Relaxed structures from a DFT study of gaseous HfCl2(OH); name: dichloro(hydroxo)hafnium

They can include metastable forms and fragments. An ion may have rearranged or come apart. Learned potentials proposed many of the starting structures.

The neutral form of HfCl2(OH) (2 Cl, 1 H, 1 Hf and 1 O atoms, doublet), relaxed in ωB97X-D3(BJ):
5
pbc="F F F"
Hf 0.028 -0.272 -0.415
Cl 2.144 -0.866 -1.239
Cl -1.959 -0.916 -1.484
O -0.081 0.767 1.171
H -0.132 1.287 1.968

The cation of HfCl2(OH) (2 Cl, 1 H, 1 Hf and 1 O atoms, charge +1, singlet), relaxed in ωB97X-D3(BJ):
5
pbc="F F F"
Hf 0.033 0.181 -0.698
Cl 1.967 -0.954 -1.051
Cl -1.786 -1.055 -1.259
O -0.08 0.828 1.031
H -0.134 1 1.977

The anion of HfCl2(OH) (2 Cl, 1 H, 1 Hf and 1 O atoms, charge -1, singlet), relaxed in ωB97X-D3(BJ):
5
pbc="F F F"
Hf 0.027 -0.216 -0.414
Cl 2.202 -1.064 -0.994
Cl -2.083 -0.603 -1.502
O 0.001 1.127 1.014
H -0.147 0.757 1.896
